Relaxed surfaces of GeTi9O20 (I-4)

Miller indices refer to the conventional cell with roughly a = 8.4 Å, c = 9.6 Å. A slab's termination, or an adsorbate's site, needn't be the most stable one. Unless it was free, the lattice is the bulk crystal's, which may come from another functional.

A (121) slab (3 Ge, 60 O and 27 Ti atoms), relaxed in r2SCAN+U with the first 30 atoms held:
90
Lattice="7.6532 0 0 -1.3679 12.7004 0 0 0 24.1233" pbc="T T F"
O 4.743 3.186 9.631
O 2.676 8.269 9.644
O 5.432 10.838 9.614
O 1.951 0.657 9.682
O -0.179 5.796 9.674
Ti 4.18 12.2 10.331
Ti 0.717 2.025 10.417
Ti 3.541 4.583 10.354
Ge 6.285 7.101 10.368
Ti 1.398 9.596 10.369
O 6.706 1.04 10.522
O 1.839 3.601 10.509
O 4.685 6.105 10.502
O -0.227 8.602 10.502
O 2.538 11.194 10.543
O 4.321 0.848 11.103
O 7.116 3.4 11.093
O 2.292 5.938 11.088
O 5.096 8.406 11.062
O 0.16 10.969 11.087
Ti 5.466 2.401 11.245
Ti 0.614 4.94 11.236
Ti 6.162 10.029 11.241
Ti 1.312 12.544 11.246
Ti 3.387 7.49 11.259
O 1.413 1.25 12.018
O 4.226 3.761 11.969
O -0.681 6.347 11.959
O 2.172 8.843 11.977
O 4.926 11.366 11.953
O 3.738 4.293 6.136
O 1.654 9.357 6.137
O 0.963 1.751 6.153
O 6.52 6.852 6.204
O 4.387 11.996 6.186
O 5.753 2.042 6.788
O 0.882 4.62 6.768
O 3.68 7.163 6.776
O 6.453 9.726 6.755
O 1.639 12.243 6.782
Ti -0.145 2.935 6.943
Ti 2.639 5.494 6.922
Ti 0.583 10.575 6.924
Ge 4.664 0.472 6.994
Ti 5.423 8.071 6.999
O 3.474 1.783 7.518
O 6.183 4.385 7.546
O -0.73 12.041 7.54
Ti 1.706 0.87 7.628
Ti 4.55 3.456 7.609
Ti -0.329 5.981 7.625
O 1.321 6.94 7.567
Ti 2.45 8.508 7.613
O 4.098 9.499 7.551
Ti 5.203 11.086 7.591
O 0.491 2.283 8.485
O 3.244 4.803 8.459
O 6.03 7.392 8.542
O 1.186 9.906 8.468
O 3.936 12.468 8.497
O 5.696 2.119 13.133
O 0.842 4.728 13.106
O 6.424 9.752 13.134
O 1.485 12.332 13.139
O 3.635 7.217 13.155
O 0.03 0.012 14.031
Ge 1.62 1.02 13.958
O 2.778 2.504 14.02
Ti 4.422 3.499 14.001
Ti -0.46 6.097 13.955
Ti 2.37 8.628 14.042
O 3.469 10.198 14.046
Ti 5.152 11.156 13.987
O 5.546 5.092 14.053
O 0.698 7.648 14.073
Ti 6.324 1.449 14.67
Ti 1.444 4.019 14.654
Ti 4.245 6.529 14.683
Ti -0.621 9.092 14.683
Ti 2.126 11.668 14.707
O 0.455 2.31 14.768
O 3.194 4.848 14.846
O 3.931 12.507 14.846
O 5.988 7.419 14.851
O 1.129 9.979 14.892
O 2.4 0.189 15.441
O 0.332 5.174 15.439
O 5.259 2.669 15.467
O 3.154 7.745 15.486
O 5.917 10.283 15.462

A (121) slab with H2O added as an adsorbate (3 Ge, 2 H, 61 O and 27 Ti atoms), relaxed in r2SCAN+U with the first 30 atoms held:
93
Lattice="7.6532 0 0 -1.3679 12.7004 0 0 0 24.1233" pbc="T T F"
O 3.154 7.745 6.137
O 2.4 0.189 6.181
O 5.259 2.669 6.156
O 0.332 5.174 6.184
O 5.917 10.283 6.161
O 1.129 9.979 6.731
O 3.194 4.848 6.777
O 5.988 7.419 6.772
O 3.931 12.507 6.777
O 0.455 2.31 6.855
Ti 4.245 6.529 6.94
Ti -0.621 9.092 6.94
Ti 2.126 11.668 6.916
Ti 6.324 1.449 6.952
Ti 1.444 4.019 6.968
O 0.698 7.648 7.549
O 0.03 0.012 7.592
O 2.778 2.504 7.602
Ti 4.422 3.499 7.622
O 5.546 5.092 7.57
Ti 2.37 8.628 7.581
O 3.469 10.198 7.577
Ti 5.152 11.156 7.635
Ge 1.62 1.02 7.665
Ti -0.46 6.097 7.668
O 5.696 2.119 8.49
O 0.842 4.728 8.517
O 3.635 7.217 8.468
O 6.424 9.752 8.489
O 1.485 12.332 8.484
O 1.405 1.271 9.535
O 4.211 3.778 9.632
O -0.672 6.345 9.621
O 2.154 8.84 9.593
O 4.921 11.357 9.628
Ti 5.404 2.467 10.449
Ti 0.56 4.995 10.438
Ti 3.347 7.523 10.427
Ti 1.282 12.581 10.426
O 4.278 0.896 10.531
O 7.076 3.445 10.515
O 5.069 8.438 10.533
Ti 6.112 10.086 10.464
O 0.122 11.011 10.539
O 2.242 5.983 10.57
O 6.689 1.063 11.031
O 2.516 11.218 11.024
Ti 0.703 2.03 11.091
O 1.813 3.622 11.094
O 4.653 6.133 11.096
Ge 6.266 7.118 11.145
O -0.243 8.62 11.087
Ti 1.389 9.603 11.116
Ti 3.52 4.581 11.201
Ti 4.187 12.206 11.171
O 1.874 0.725 11.945
O 4.688 3.257 12.02
O -0.263 5.842 11.964
O 2.643 8.367 11.978
O 5.388 10.883 12.023
O 5.959 7.475 13.012
O 0.388 2.344 13.068
O 1.132 9.992 13.081
O 3.892 12.532 13.052
O 3.177 4.89 13.167
O 1.247 7.036 13.943
Ti 1.603 0.985 14.002
Ti 4.412 3.594 14.05
Ti -0.406 6.076 13.963
Ti 2.37 8.598 13.974
O 3.364 1.892 14.076
O 6.065 4.501 14.088
O 4.019 9.609 14.065
Ti 5.106 11.197 14.056
O -0.818 12.132 14.085
Ge 4.575 0.574 14.524
Ti 5.359 8.171 14.54
Ti -0.27 3.028 14.577
Ti 0.507 10.666 14.599
O 5.654 2.127 14.767
O 0.774 4.707 14.775
Ti 2.53 5.619 14.754
O 3.619 7.272 14.784
O 6.383 9.816 14.813
O 1.565 12.328 14.761
O 0.849 1.877 15.432
O 6.484 6.984 15.389
O 1.539 9.407 15.448
O 4.273 12.118 15.409
O 3.625 4.39 15.519
H 1.804 7.493 16.613
H 0.787 6.36 16.74
O 1.737 6.525 16.665

A (121) slab with H2O added as an adsorbate (3 Ge, 2 H, 61 O and 27 Ti atoms), relaxed in r2SCAN+U with the first 30 atoms held:
93
Lattice="7.6532 0 0 -1.3679 12.7004 0 0 0 24.1233" pbc="T T F"
O 3.154 7.745 6.137
O 2.4 0.189 6.181
O 5.259 2.669 6.156
O 0.332 5.174 6.184
O 5.917 10.283 6.161
O 1.129 9.979 6.731
O 3.194 4.848 6.777
O 5.988 7.419 6.772
O 3.931 12.507 6.777
O 0.455 2.31 6.855
Ti 4.245 6.529 6.94
Ti -0.621 9.092 6.94
Ti 2.126 11.668 6.916
Ti 6.324 1.449 6.952
Ti 1.444 4.019 6.968
O 0.698 7.648 7.549
O 0.03 0.012 7.592
O 2.778 2.504 7.602
Ti 4.422 3.499 7.622
O 5.546 5.092 7.57
Ti 2.37 8.628 7.581
O 3.469 10.198 7.577
Ti 5.152 11.156 7.635
Ge 1.62 1.02 7.665
Ti -0.46 6.097 7.668
O 5.696 2.119 8.49
O 0.842 4.728 8.517
O 3.635 7.217 8.468
O 6.424 9.752 8.489
O 1.485 12.332 8.484
O 1.403 1.271 9.535
O 4.208 3.784 9.634
O -0.666 6.346 9.626
O 2.165 8.836 9.608
O 4.91 11.353 9.608
Ti 5.367 2.508 10.432
Ti 0.569 4.993 10.439
Ti 3.363 7.511 10.433
Ti 1.269 12.583 10.428
O 4.254 0.904 10.524
O 7.07 3.453 10.519
O 5.082 8.442 10.543
Ti 6.118 10.083 10.461
O 0.122 11.001 10.54
O 2.25 5.988 10.576
O 6.679 1.059 10.996
O 2.51 11.223 11.027
Ti 0.679 2.034 11.076
O 1.803 3.617 11.106
O 4.666 6.139 11.11
O -0.235 8.629 11.091
Ti 1.406 9.603 11.126
Ti 4.184 12.231 11.106
Ge 6.283 7.117 11.155
Ti 3.5 4.599 11.295
O 1.831 0.692 11.951
O 4.688 3.232 12.018
O -0.225 5.857 11.973
O 2.676 8.373 12.005
O 5.368 10.93 12
O 6.012 7.487 13.022
O 3.854 12.576 13.036
O 0.332 2.288 13.054
O 1.149 9.97 13.097
O 3.19 4.881 13.168
Ti 1.55 0.966 13.99
Ti 4.355 3.649 14.032
O 6.059 4.503 14.047
Ti -0.397 6.036 13.977
Ti 2.404 8.55 13.995
Ti 5.01 11.328 13.988
O 3.283 1.918 14.057
O 1.251 7.079 14.085
O 4.226 9.635 14.13
O -0.843 11.983 14.15
Ge 4.539 0.66 14.511
Ti -0.313 3.027 14.548
Ti 5.343 8.074 14.561
Ti 0.647 10.698 14.63
O 0.773 4.649 14.691
O 3.665 7.248 14.712
O 1.561 12.364 14.749
O 5.611 2.153 14.756
Ti 2.457 5.641 15.037
O -0.978 9.563 15.259
O 0.788 1.827 15.406
O 6.441 6.885 15.403
O 4.212 12.191 15.393
O 1.737 9.508 15.452
O 3.649 4.349 15.552
H -0.518 8.994 15.897
O 2.018 6.167 16.716
H 2.422 5.778 17.497

A (121) slab with H2O added as an adsorbate (3 Ge, 2 H, 61 O and 27 Ti atoms), relaxed in r2SCAN+U with the first 30 atoms held:
93
Lattice="7.6532 0 0 -1.3679 12.7004 0 0 0 24.1233" pbc="T T F"
O 3.738 4.293 6.137
O 1.654 9.357 6.138
O 0.963 1.751 6.154
O 6.52 6.852 6.205
O 4.387 11.996 6.187
O 5.753 2.042 6.789
O 0.882 4.62 6.768
O 3.68 7.163 6.776
O 6.453 9.726 6.755
O 1.639 12.243 6.783
Ti -0.145 2.935 6.944
Ti 2.639 5.494 6.922
Ti 0.583 10.575 6.925
Ge 4.664 0.472 6.994
Ti 5.423 8.071 6.999
O 3.474 1.783 7.519
O 6.183 4.385 7.546
O -0.73 12.041 7.54
Ti 1.706 0.87 7.628
Ti 4.55 3.456 7.61
Ti -0.329 5.981 7.626
O 1.321 6.94 7.567
Ti 2.45 8.508 7.613
O 4.098 9.499 7.551
Ti 5.203 11.086 7.592
O 0.491 2.283 8.486
O 3.244 4.803 8.46
O 6.03 7.392 8.542
O 1.186 9.906 8.469
O 3.936 12.468 8.497
O 1.941 0.677 9.638
O 4.753 3.193 9.587
O -0.182 5.779 9.65
O 2.669 8.259 9.598
O 5.441 10.822 9.562
Ti 3.568 4.544 10.432
Ge 6.325 7.05 10.429
Ti 1.426 9.529 10.433
O 2.579 11.138 10.442
Ti 4.23 12.149 10.383
O 6.765 1.01 10.542
Ti 0.784 1.974 10.469
O 4.706 6.081 10.486
O -0.196 8.549 10.504
O 1.879 3.539 10.554
O 4.345 0.831 11.017
O 5.117 8.384 11.038
O 0.165 10.941 10.986
Ti 5.476 2.397 11.118
O 7.152 3.367 11.114
O 2.301 5.912 11.057
Ti 3.391 7.491 11.149
Ti 6.146 10.035 11.118
Ti 1.368 12.465 11.124
Ti 0.6 4.948 11.219
O 4.299 3.751 11.962
O -0.63 6.283 11.993
O 2.219 8.805 11.987
O 4.954 11.291 11.957
O 1.505 1.095 12.087
O 1.79 11.959 12.898
O 5.661 2.057 13.075
O 0.892 4.7 13.141
O 3.689 7.174 13.098
O 6.492 9.729 13.076
Ge 1.53 1.103 13.926
O 2.748 2.552 13.896
O 7.651 0.001 14.006
Ti 4.426 3.459 13.96
Ti -0.374 6.009 13.998
Ti 5.229 11.073 14.022
O 5.615 5.02 14.054
O 0.773 7.579 14.06
Ti 2.454 8.539 14.067
O 3.58 10.088 14.083
Ti 2.192 11.572 14.525
Ti 6.269 1.381 14.601
Ti 4.338 6.483 14.603
Ti -0.534 9.028 14.589
O 0.395 2.313 14.731
Ti 1.517 3.994 14.771
O 3.262 4.836 14.821
O 6.052 7.384 14.799
O 1.2 9.91 14.846
O 3.951 12.431 14.83
O 2.435 0.213 15.185
O 5.165 2.579 15.443
O 6.038 10.233 15.443
O 0.376 5.166 15.499
O 3.233 7.654 15.475
H 2.173 2.032 16.532
O 2.294 2.991 16.626
H 3.259 3.095 16.643

A (121) slab with H2O added as an adsorbate (3 Ge, 2 H, 61 O and 27 Ti atoms), relaxed in r2SCAN+U with the first 30 atoms held:
93
Lattice="7.6532 0 0 -1.3679 12.7004 0 0 0 24.1233" pbc="T T F"
O 3.738 4.293 6.137
O 1.654 9.357 6.138
O 0.963 1.751 6.154
O 6.52 6.852 6.205
O 4.387 11.996 6.187
O 5.753 2.042 6.789
O 0.882 4.62 6.768
O 3.68 7.163 6.776
O 6.453 9.726 6.755
O 1.639 12.243 6.783
Ti -0.145 2.935 6.944
Ti 2.639 5.494 6.922
Ti 0.583 10.575 6.925
Ge 4.664 0.472 6.994
Ti 5.423 8.071 6.999
O 3.474 1.783 7.519
O 6.183 4.385 7.546
O -0.73 12.041 7.54
Ti 1.706 0.87 7.628
Ti 4.55 3.456 7.61
Ti -0.329 5.981 7.626
O 1.321 6.94 7.567
Ti 2.45 8.508 7.613
O 4.098 9.499 7.551
Ti 5.203 11.086 7.592
O 0.491 2.283 8.486
O 3.244 4.803 8.46
O 6.03 7.392 8.542
O 1.186 9.906 8.469
O 3.936 12.468 8.497
O 1.933 0.678 9.648
O 4.761 3.2 9.588
O -0.19 5.783 9.627
O 2.676 8.253 9.617
O 5.445 10.82 9.562
Ti 3.574 4.55 10.43
Ge 6.312 7.073 10.42
Ti 1.449 9.516 10.426
O 2.584 11.129 10.432
Ti 4.228 12.14 10.383
Ti 0.784 1.955 10.48
O 1.863 3.548 10.521
O 4.716 6.075 10.507
O -0.198 8.559 10.493
O 6.772 1.006 10.559
O 4.347 0.828 10.993
O 2.305 5.914 11.047
O 0.172 10.946 10.988
Ti 5.463 2.391 11.122
O 7.141 3.369 11.121
Ti 0.599 4.94 11.134
O 5.115 8.388 11.062
Ti 6.158 10.045 11.122
Ti 1.37 12.455 11.142
Ti 3.397 7.483 11.224
O 4.241 3.708 11.96
O -0.615 6.305 11.956
O 2.224 8.807 12.004
O 4.956 11.294 11.959
O 1.537 1.112 12.116
O 1.851 11.934 12.876
O 5.618 2.043 13.085
O 0.897 4.735 13.065
O 6.516 9.755 13.078
O 3.674 7.152 13.173
O 5.563 5.046 13.931
Ti -0.436 6.064 13.917
O 7.634 0.032 14.006
Ge 1.524 1.111 13.968
O 2.729 2.56 14.012
Ti 4.43 3.488 13.973
Ti 5.234 11.076 14.03
O 0.777 7.577 14.05
Ti 2.48 8.515 14.072
O 3.61 10.068 14.094
Ti 2.206 11.558 14.522
Ti 6.259 1.388 14.608
Ti 1.462 4.039 14.611
Ti -0.506 9.049 14.587
O 0.39 2.342 14.74
Ti 4.329 6.462 14.779
O 6.059 7.399 14.772
O 1.216 9.901 14.845
O 3.952 12.437 14.849
O 3.209 4.826 14.856
O 2.418 0.141 15.151
O 5.249 2.678 15.445
O 0.268 5.137 15.433
O 6.057 10.244 15.445
O 3.211 7.672 15.538
H 6.169 5.529 16.538
O 5.202 5.564 16.65
H 4.949 4.63 16.691

A (121) slab with H2O added as an adsorbate (3 Ge, 2 H, 61 O and 27 Ti atoms), relaxed in r2SCAN+U with the first 30 atoms held:
93
Lattice="7.6532 0 0 -1.3679 12.7004 0 0 0 24.1233" pbc="T T F"
O 3.738 4.293 6.137
O 1.654 9.357 6.138
O 0.963 1.751 6.154
O 6.52 6.852 6.205
O 4.387 11.996 6.187
O 5.753 2.042 6.789
O 0.882 4.62 6.768
O 3.68 7.163 6.776
O 6.453 9.726 6.755
O 1.639 12.243 6.783
Ti -0.145 2.935 6.944
Ti 2.639 5.494 6.922
Ti 0.583 10.575 6.925
Ge 4.664 0.472 6.994
Ti 5.423 8.071 6.999
O 3.474 1.783 7.519
O 6.183 4.385 7.546
O -0.73 12.041 7.54
Ti 1.706 0.87 7.628
Ti 4.55 3.456 7.61
Ti -0.329 5.981 7.626
O 1.321 6.94 7.567
Ti 2.45 8.508 7.613
O 4.098 9.499 7.551
Ti 5.203 11.086 7.592
O 0.491 2.283 8.486
O 3.244 4.803 8.46
O 6.03 7.392 8.542
O 1.186 9.906 8.469
O 3.936 12.468 8.497
O 1.942 0.674 9.639
O 4.763 3.189 9.618
O -0.193 5.782 9.631
O 2.669 8.264 9.595
O 5.449 10.827 9.554
Ti 3.593 4.511 10.44
Ge 6.312 7.055 10.432
Ti 1.43 9.536 10.433
O 2.577 11.144 10.439
Ti 4.234 12.162 10.376
Ti 0.782 1.972 10.473
O 1.876 3.545 10.529
O 4.707 6.071 10.494
O -0.2 8.552 10.494
O 6.779 0.999 10.58
O 4.36 0.831 11.031
O 2.296 5.915 11.02
O 5.109 8.382 11.031
O 0.167 10.945 10.998
O 7.154 3.367 11.118
Ti 0.604 4.957 11.147
Ti 3.381 7.476 11.142
Ti 6.15 10.025 11.1
Ti 1.373 12.471 11.123
Ti 5.482 2.395 11.21
O 4.933 11.263 11.939
O 4.276 3.728 12
O -0.631 6.281 11.978
O 2.213 8.799 11.982
O 1.561 1.147 12.086
O 1.79 11.982 12.903
O 0.918 4.731 13.066
O 3.668 7.151 13.093
O 6.48 9.716 13.064
O 5.69 2.061 13.16
O 7.646 0.004 13.886
Ge 1.551 1.085 13.925
O 2.8 2.509 14.025
Ti 4.5 3.417 14.044
Ti -0.39 6.037 13.994
Ti 5.22 11.104 13.952
O 5.616 5.02 14.067
O 0.753 7.594 14.053
Ti 2.45 8.541 14.056
O 3.57 10.08 14.065
Ti 2.185 11.558 14.525
Ti 1.529 4.016 14.592
Ti 4.312 6.465 14.604
Ti -0.555 9.046 14.59
O 0.45 2.327 14.711
Ti 6.332 1.35 14.763
O 3.256 4.823 14.834
O 6.039 7.39 14.797
O 1.193 9.902 14.844
O 3.944 12.415 14.819
O 2.346 0.116 15.202
O 0.4 5.142 15.436
O 6.044 10.304 15.425
O 5.258 2.598 15.517
O 3.224 7.654 15.469
H 0.591 0.511 16.513
O 7.279 0.481 16.618
H 5.721 12.23 16.639

A (121) slab (3 Ge, 60 O and 27 Ti atoms), relaxed in r2SCAN+U with the first 30 atoms held:
90
Lattice="7.6532 0 0 -1.3679 12.7004 0 0 0 24.1233" pbc="T T F"
O 3.738 4.293 6.137
O 1.654 9.357 6.138
O 0.963 1.751 6.154
O 6.52 6.852 6.205
O 4.387 11.996 6.187
O 5.753 2.042 6.789
O 0.882 4.62 6.768
O 3.68 7.163 6.776
O 6.453 9.726 6.755
O 1.639 12.243 6.783
Ti -0.145 2.935 6.944
Ti 2.639 5.494 6.922
Ti 0.583 10.575 6.925
Ge 4.664 0.472 6.994
Ti 5.423 8.071 6.999
O 3.474 1.783 7.519
O 6.183 4.385 7.546
O -0.73 12.041 7.54
Ti 1.706 0.87 7.628
Ti 4.55 3.456 7.61
Ti -0.329 5.981 7.626
O 1.321 6.94 7.567
Ti 2.45 8.508 7.613
O 4.098 9.499 7.551
Ti 5.203 11.086 7.592
O 0.491 2.283 8.486
O 3.244 4.803 8.46
O 6.03 7.392 8.542
O 1.186 9.906 8.469
O 3.936 12.468 8.497
O 1.938 0.674 9.648
O 4.756 3.194 9.596
O -0.191 5.782 9.631
O 2.672 8.259 9.594
O 5.447 10.821 9.561
Ti 3.576 4.529 10.444
Ge 6.315 7.059 10.432
Ti 1.431 9.532 10.431
O 2.586 11.133 10.434
Ti 4.235 12.144 10.382
Ti 0.79 1.954 10.481
O 1.875 3.535 10.539
O 4.709 6.074 10.491
O -0.194 8.548 10.5
O 6.777 1 10.565
O 4.353 0.829 11.007
O 2.296 5.911 11.027
O 5.114 8.386 11.042
O 0.172 10.942 10.992
Ti 5.473 2.397 11.136
O 7.147 3.366 11.105
Ti 0.594 4.946 11.145
Ti 3.387 7.482 11.144
Ti 6.152 10.035 11.119
Ti 1.381 12.462 11.143
O 4.275 3.724 11.982
O -0.63 6.275 11.977
O 2.224 8.797 11.985
O 4.961 11.284 11.958
O 1.549 1.109 12.118
O 1.844 11.932 12.883
O 5.665 2.041 13.089
O 0.909 4.707 13.068
O 3.68 7.14 13.094
O 6.511 9.721 13.074
Ge 1.56 1.079 13.972
O 2.782 2.517 14.021
Ti 4.473 3.437 14.033
Ti -0.387 6.027 13.987
O 0.779 7.562 14.047
Ti 5.248 11.058 14.023
O -1.345 12.688 14.004
O 5.614 5.007 14.052
Ti 2.468 8.525 14.059
O 3.615 10.05 14.078
Ti 2.223 11.544 14.522
Ti 6.306 1.355 14.604
Ti 1.513 4.007 14.603
Ti 4.325 6.459 14.606
Ti -0.516 9.019 14.587
O 0.43 2.313 14.734
O 3.254 4.817 14.832
O 6.055 7.37 14.785
O 1.223 9.881 14.835
O 3.977 12.408 14.827
O 2.443 0.118 15.173
O 0.39 5.135 15.441
O 6.059 10.218 15.444
O 5.267 2.583 15.46
O 3.237 7.637 15.474

A (121) slab with NH3 added as an adsorbate (3 Ge, 3 H, 1 N, 60 O and 27 Ti atoms), relaxed in r2SCAN+U with the first 30 atoms held:
94
Lattice="7.6532 0 0 -1.3679 12.7004 0 0 0 24.1233" pbc="T T F"
O 3.738 4.293 6.137
O 1.654 9.357 6.138
O 0.963 1.751 6.154
O 6.52 6.852 6.205
O 4.387 11.996 6.187
O 5.753 2.042 6.789
O 0.882 4.62 6.768
O 3.68 7.163 6.776
O 6.453 9.726 6.755
O 1.639 12.243 6.783
Ti -0.145 2.935 6.944
Ti 2.639 5.494 6.922
Ti 0.583 10.575 6.925
Ge 4.664 0.472 6.994
Ti 5.423 8.071 6.999
O 3.474 1.783 7.519
O 6.183 4.385 7.546
O -0.73 12.041 7.54
Ti 1.706 0.87 7.628
Ti 4.55 3.456 7.61
Ti -0.329 5.981 7.626
O 1.321 6.94 7.567
Ti 2.45 8.508 7.613
O 4.098 9.499 7.551
Ti 5.203 11.086 7.592
O 0.491 2.283 8.486
O 3.244 4.803 8.46
O 6.03 7.392 8.542
O 1.186 9.906 8.469
O 3.936 12.468 8.497
O 4.742 3.179 9.587
O -0.182 5.796 9.623
O 2.682 8.278 9.594
O 5.44 10.821 9.561
O 1.953 0.655 9.663
Ti 3.58 4.514 10.446
Ge 6.325 7.054 10.437
Ti 1.435 9.541 10.442
Ti 4.226 12.158 10.387
O 6.753 0.996 10.534
Ti 0.79 1.955 10.489
O 1.882 3.547 10.512
O 4.722 6.064 10.494
O -0.188 8.554 10.494
O 2.579 11.143 10.566
O 7.137 3.383 11.041
O 2.305 5.911 11.012
O 5.119 8.38 11.033
O 0.179 10.944 11.033
O 4.347 0.823 11.063
Ti 5.486 2.398 11.119
Ti 0.606 4.933 11.119
Ti 3.396 7.467 11.123
Ti 6.16 10.031 11.102
Ti 1.349 12.505 11.206
O 4.284 3.701 11.985
O -0.604 6.263 11.98
O 2.206 8.759 11.985
O 4.993 11.293 11.959
O 1.465 1.205 12.069
O 0.926 4.633 13.032
O 5.79 2.06 13.056
O 3.691 7.117 13.071
O 6.501 9.666 13.054
O 1.553 12.264 13.12
Ge 1.767 0.865 13.966
O 2.91 2.378 14.032
Ti 4.551 3.361 14.035
Ti -0.341 5.951 13.986
Ti 2.465 8.508 14.025
O 3.559 10.076 14.011
Ti 5.255 11.033 13.972
O -1.215 12.571 14.023
O 5.655 4.966 14.055
O 0.794 7.512 14.073
Ti 6.461 1.327 14.54
Ti 1.565 3.885 14.537
Ti 4.334 6.411 14.568
Ti -0.542 8.962 14.566
O 0.58 2.181 14.703
O 4.053 12.412 14.74
O 3.293 4.74 14.785
O 6.071 7.303 14.78
O 1.192 9.849 14.814
Ti 2.248 11.518 14.768
O 5.405 2.511 15.442
O 0.46 5.017 15.407
O 3.277 7.631 15.446
O 5.986 10.123 15.432
O 2.51 0.061 15.462
H 3.894 10.537 16.709
N 2.966 10.944 16.808
H 2.369 10.274 17.28
H 3.037 11.772 17.389

A (121) slab with NH3 added as an adsorbate (3 Ge, 3 H, 1 N, 60 O and 27 Ti atoms), relaxed in r2SCAN+U with the first 30 atoms held:
94
Lattice="7.6532 0 0 -1.3679 12.7004 0 0 0 24.1233" pbc="T T F"
O 3.154 7.745 6.137
O 2.4 0.189 6.181
O 5.259 2.669 6.156
O 0.332 5.174 6.184
O 5.917 10.283 6.161
O 1.129 9.979 6.731
O 3.194 4.848 6.777
O 5.988 7.419 6.772
O 3.931 12.507 6.777
O 0.455 2.31 6.855
Ti 4.245 6.529 6.94
Ti -0.621 9.092 6.94
Ti 2.126 11.668 6.916
Ti 6.324 1.449 6.952
Ti 1.444 4.019 6.968
O 0.698 7.648 7.549
O 0.03 0.012 7.592
O 2.778 2.504 7.602
Ti 4.422 3.499 7.622
O 5.546 5.092 7.57
Ti 2.37 8.628 7.581
O 3.469 10.198 7.577
Ti 5.152 11.156 7.635
Ge 1.62 1.02 7.665
Ti -0.46 6.097 7.668
O 5.696 2.119 8.49
O 0.842 4.728 8.517
O 3.635 7.217 8.468
O 6.424 9.752 8.489
O 1.485 12.332 8.484
O 1.4 1.267 9.528
O 4.221 3.771 9.606
O -0.668 6.35 9.626
O 2.153 8.851 9.624
O 4.917 11.359 9.624
Ti 5.419 2.449 10.45
Ti 0.559 5.012 10.446
Ti 3.328 7.556 10.438
Ti 1.276 12.564 10.421
O 4.276 0.888 10.521
O 7.076 3.453 10.513
O 5.061 8.44 10.542
Ti 6.112 10.081 10.461
O 2.247 5.987 10.55
O 0.112 11.014 10.564
O 6.69 1.067 11.029
Ti 0.71 2.052 11.071
O 1.82 3.625 11.062
Ti 3.538 4.592 11.128
O 4.663 6.128 11.078
O -0.255 8.623 11.097
O 2.505 11.216 11.051
Ge 6.264 7.115 11.154
Ti 1.38 9.597 11.204
Ti 4.177 12.204 11.161
O 1.878 0.741 11.931
O 4.692 3.265 11.999
O -0.242 5.859 11.983
O 2.613 8.334 12.015
O 5.358 10.868 12.016
O 5.934 7.46 13.015
O 3.899 12.549 13.039
O 0.405 2.374 13.056
O 3.176 4.892 13.088
O 1.095 9.97 13.148
Ti 1.609 0.97 13.944
O 3.371 1.909 14.048
Ti 4.426 3.58 14.028
Ti -0.451 6.093 14.014
Ti 5.089 11.189 14.025
O -0.836 12.141 14.02
O 6.072 4.493 14.09
O 1.195 7.057 14.075
Ti 2.296 8.658 14.055
O 3.964 9.624 14.077
Ge 4.58 0.586 14.506
Ti 5.289 8.165 14.524
Ti -0.242 3.031 14.576
Ti 2.529 5.612 14.587
Ti 0.441 10.711 14.739
O 1.569 12.36 14.717
O 5.657 2.137 14.764
O 0.785 4.708 14.78
O 3.572 7.26 14.791
O 6.327 9.811 14.797
O 0.836 1.828 15.422
O 6.38 6.983 15.398
O 4.279 12.132 15.402
O 3.598 4.414 15.456
O 1.54 9.48 15.522
H -0.506 12.444 16.707
N -0.116 11.507 16.786
H -0.795 10.925 17.264
H 0.715 11.563 17.363

A (121) slab with NH3 added as an adsorbate (3 Ge, 3 H, 1 N, 60 O and 27 Ti atoms), relaxed in r2SCAN+U with the first 30 atoms held:
94
Lattice="7.6532 0 0 -1.3679 12.7004 0 0 0 24.1233" pbc="T T F"
O 3.738 4.293 6.137
O 1.654 9.357 6.138
O 0.963 1.751 6.154
O 6.52 6.852 6.205
O 4.387 11.996 6.187
O 5.753 2.042 6.789
O 0.882 4.62 6.768
O 3.68 7.163 6.776
O 6.453 9.726 6.755
O 1.639 12.243 6.783
Ti -0.145 2.935 6.944
Ti 2.639 5.494 6.922
Ti 0.583 10.575 6.925
Ge 4.664 0.472 6.994
Ti 5.423 8.071 6.999
O 3.474 1.783 7.519
O 6.183 4.385 7.546
O -0.73 12.041 7.54
Ti 1.706 0.87 7.628
Ti 4.55 3.456 7.61
Ti -0.329 5.981 7.626
O 1.321 6.94 7.567
Ti 2.45 8.508 7.613
O 4.098 9.499 7.551
Ti 5.203 11.086 7.592
O 0.491 2.283 8.486
O 3.244 4.803 8.46
O 6.03 7.392 8.542
O 1.186 9.906 8.469
O 3.936 12.468 8.497
O 1.937 0.675 9.641
O 4.752 3.195 9.59
O -0.184 5.778 9.646
O 2.67 8.259 9.594
O 5.445 10.823 9.56
Ti 3.568 4.539 10.438
Ge 6.325 7.05 10.427
Ti 1.427 9.53 10.432
O 2.582 11.135 10.438
Ti 4.233 12.148 10.382
Ti 0.787 1.971 10.474
O 4.706 6.078 10.487
O -0.194 8.549 10.501
O 6.771 1.005 10.553
O 1.876 3.538 10.551
O 4.347 0.83 11.003
O 5.117 8.385 11.03
O 0.168 10.942 10.99
Ti 5.474 2.398 11.12
O 7.149 3.365 11.115
O 2.3 5.912 11.052
Ti 3.392 7.487 11.141
Ti 6.148 10.033 11.114
Ti 1.374 12.464 11.125
Ti 0.599 4.947 11.213
O 4.288 3.741 11.972
O -0.632 6.286 11.988
O 2.222 8.802 11.985
O 4.957 11.286 11.957
O 1.531 1.105 12.1
O 1.817 11.953 12.89
O 5.644 2.038 13.071
O 0.892 4.704 13.125
O 3.698 7.175 13.088
O 6.498 9.721 13.072
Ge 1.544 1.094 13.941
O 2.765 2.541 13.97
Ti 4.452 3.453 13.99
Ti -0.361 6.006 13.992
Ti 5.242 11.062 14.019
O -1.354 12.685 14.001
O 5.625 5.013 14.052
O 0.784 7.572 14.055
Ti 2.465 8.532 14.06
O 3.596 10.072 14.081
Ti 2.208 11.559 14.518
Ti 6.286 1.363 14.583
Ti 4.35 6.48 14.589
Ti -0.521 9.02 14.582
O 0.395 2.306 14.708
Ti 1.533 3.993 14.757
O 3.273 4.841 14.812
O 6.062 7.379 14.798
O 1.214 9.898 14.842
O 3.966 12.415 14.834
O 2.442 0.176 15.182
O 5.229 2.581 15.445
O 6.053 10.222 15.443
O 0.38 5.169 15.495
O 3.244 7.642 15.471
H 2.434 2.173 16.622
N 2.108 3.128 16.768
H 2.863 3.644 17.206
H 1.323 3.101 17.408
